Relaxed surfaces of IrW2CN3Ta3 (Pmm2)

Miller indices refer to the conventional cell with roughly a = 2.9 Å, b = 15.7 Å, c = 5.0 Å. A slab's termination, or an adsorbate's site, needn't be the most stable one. Unless it was free, the lattice is the bulk crystal's, which may come from another functional.

A (010) slab with Ir2 beyond the crystal's formula (C2Ir4N6Ta6W4), relaxed in PBEsol:
22
Lattice="2.8932 0 0 0 5.0102 0 0 0 30.6966" pbc="T T F"
Ir 1.447 0.834 7.584
Ir 0 3.343 7.588
W 1.447 2.51 9.609
W 0 5.006 9.605
N 1.447 0.838 10.993
C 0 3.337 10.979
Ta 0 0 12.457
Ta 1.447 2.508 12.456
N 1.447 0.831 13.912
N 0 3.348 13.911
Ta 0 0.002 15.348
Ta 1.447 2.507 15.348
N 1.447 0.831 16.785
N 0 3.348 16.786
Ta 0 0 18.239
Ta 1.447 2.508 18.241
N 1.447 0.838 19.704
C 0 3.337 19.718
W 1.447 2.51 21.087
W 0 5.006 21.092
Ir 1.447 0.834 23.113
Ir 0 3.343 23.109

A (010) slab with N4Ta2 beyond the crystal's formula (C4Ir4N16Ta14W8), relaxed in PBEsol:
46
Lattice="2.8932 0 0 0 10.0204 0 0 0 33.5731" pbc="T T F"
N 1.447 5.525 7.824
N 0 8.503 7.784
Ta 1.447 7.45 8.842
Ta 0 0 8.929
Ta 0 4.946 8.967
N 0 8.354 10.342
N 1.447 0.738 10.391
N 0 3.46 10.4
N 1.447 5.887 10.42
Ta 1.447 2.544 11.647
Ta 0 0.008 11.787
Ta 0 5.04 11.817
Ta 1.447 7.54 11.798
N 1.447 0.855 13.24
C 0 3.34 13.229
N 1.447 5.865 13.284
C 0 8.36 13.285
W 0 0.018 14.617
W 1.447 2.52 14.575
W 0 5.013 14.628
W 1.447 7.536 14.641
Ir 1.447 0.843 16.778
Ir 0 3.359 16.771
Ir 1.447 5.853 16.795
Ir 0 8.369 16.802
W 0 0.002 18.945
W 1.447 2.526 18.932
W 0 5.028 18.956
W 1.447 7.53 18.998
N 1.447 0.855 20.289
C 0 3.35 20.288
N 1.447 5.865 20.333
C 0 8.35 20.344
Ta 0 0.029 21.756
Ta 1.447 2.53 21.775
Ta 0 5.018 21.786
Ta 1.447 7.554 21.927
N 1.447 0.877 23.153
N 0 3.343 23.231
N 1.447 5.748 23.182
N 0 8.47 23.173
Ta 0 5.01 24.644
Ta 0 9.956 24.606
Ta 1.447 2.44 24.731
N 1.447 0.515 25.749
N 0 3.493 25.789

A (010) slab with N8Ta6 beyond the crystal's formula (C4Ir4N20Ta18W8), relaxed in PBEsol:
54
Lattice="2.8932 0 0 0 10.0204 0 0 0 39.4088" pbc="T T F"
N 1.447 4.623 7.872
Ta 0 4.795 9.043
N 0 3.407 10.509
N 1.447 5.85 10.502
N 0 8.548 10.633
Ta 1.447 2.562 11.746
Ta 1.447 7.578 11.692
Ta 0 0.056 11.824
Ta 0 5.06 11.853
N 1.447 0.878 13.292
N 0 3.381 13.254
N 1.447 5.909 13.267
N 0 8.41 13.265
Ta 0 0.058 14.698
Ta 1.447 2.561 14.69
Ta 0 5.067 14.694
Ta 1.447 7.578 14.685
N 1.447 0.896 16.167
C 0 3.391 16.182
N 1.447 5.904 16.164
C 0 8.403 16.179
W 0 0.053 17.537
W 1.447 2.564 17.539
W 0 5.064 17.534
W 1.447 7.574 17.535
Ir 1.447 0.879 19.704
Ir 0 3.407 19.704
Ir 1.447 5.89 19.704
Ir 0 8.412 19.704
W 0 0.053 21.872
W 1.447 2.564 21.869
W 0 5.064 21.875
W 1.447 7.574 21.874
N 1.447 0.896 23.242
C 0 3.391 23.227
N 1.447 5.904 23.245
C 0 8.403 23.23
Ta 0 0.058 24.711
Ta 1.447 2.561 24.719
Ta 0 5.067 24.715
Ta 1.447 7.578 24.724
N 1.447 0.878 26.117
N 1.447 5.909 26.142
N 0 8.41 26.143
N 0 3.381 26.155
Ta 0 0.056 27.585
Ta 0 5.06 27.556
Ta 1.447 2.562 27.663
Ta 1.447 7.578 27.717
N 0 8.548 28.776
N 0 3.407 28.9
N 1.447 5.85 28.907
Ta 0 4.795 30.365
N 1.447 4.623 31.537

A (010) slab with N6Ta4 beyond the crystal's formula (C4Ir4N18Ta16W8), relaxed in PBEsol:
50
Lattice="5.0102 0 0 0 5.7864 0 0 0 33.5731" pbc="T T F"
N 0.779 1.447 7.742
N 3.365 2.926 7.734
N 3.365 5.753 7.734
Ta 2.505 1.447 8.718
Ta 2.55 4.34 8.846
Ta 5.003 0.019 8.867
Ta 5.003 2.874 8.867
N 0.803 1.447 10.378
N 3.357 2.894 10.365
N 0.834 4.34 10.351
N 3.357 5.786 10.365
Ta 2.504 1.447 11.761
Ta 5.009 2.897 11.774
Ta 2.504 4.34 11.772
Ta 5.009 5.783 11.774
N 0.836 1.447 13.246
C 3.334 0.002 13.261
C 3.334 2.892 13.261
N 0.836 4.34 13.251
W 5.004 0 14.615
W 2.504 1.447 14.615
W 5.004 2.893 14.615
W 2.506 4.34 14.619
Ir 3.348 0.002 16.787
Ir 0.825 1.447 16.787
Ir 3.348 2.891 16.787
Ir 0.824 4.34 16.787
W 5.004 0 18.958
W 2.504 1.447 18.958
W 5.004 2.893 18.958
W 2.506 4.34 18.954
C 3.334 0.002 20.312
N 0.836 1.447 20.327
C 3.334 2.892 20.312
N 0.836 4.34 20.322
Ta 2.504 1.447 21.812
Ta 5.009 2.897 21.799
Ta 2.504 4.34 21.802
Ta 5.009 5.783 21.799
N 0.803 1.447 23.195
N 3.357 2.894 23.209
N 0.834 4.34 23.222
N 3.357 5.786 23.209
Ta 5.003 0.019 24.706
Ta 5.003 2.874 24.706
Ta 2.55 4.34 24.727
Ta 2.505 1.447 24.855
N 0.779 1.447 25.831
N 3.365 2.926 25.839
N 3.365 5.753 25.839
